Relaxed crystal structures

NaUN2 (R-3m), relaxed in PBE:
{"group": "R-3m", "cell": {"a": 3.52, "c": 17.061}, "sites": [["Na", "3a", 0, 0, 0], ["U", "3b", 0, 0, 0.5], ["N", "6c", 0, 0, 0.2267]]}

Li3U2N5 (Cmmm), relaxed in PBE:
{"group": "Cmmm", "cell": {"a": 4.339, "b": 14.118, "c": 4.322}, "sites": [["U", "4i", 0, 0.1497, 0], ["N", "2a", 0, 0, 0], ["N", "4j", 0, 0.1503, 0.5], ["N", "4i", 0, 0.3078, 0], ["Li", "4j", 0, 0.3091, 0.5], ["Li", "2d", 0, 0, 0.5]]}

BeUN2 (I-42d), relaxed in PBE:
{"group": "I-42d", "cell": {"a": 5.292, "c": 6.224}, "sites": [["Be", "4a", 0, 0, 0], ["U", "4b", 0, 0, 0.5], ["N", "8d", 0.1747, 0.25, 0.125]]}

Mg2U2N5 (Cmmm), relaxed in PBE:
{"group": "Cmmm", "cell": {"a": 4.428, "b": 14.054, "c": 4.452}, "sites": [["U", "4i", 0, 0.1455, 0], ["N", "2a", 0, 0, 0], ["N", "4j", 0, 0.1643, 0.5], ["N", "4i", 0, 0.3155, 0], ["Mg", "4j", 0, 0.3193, 0.5]]}
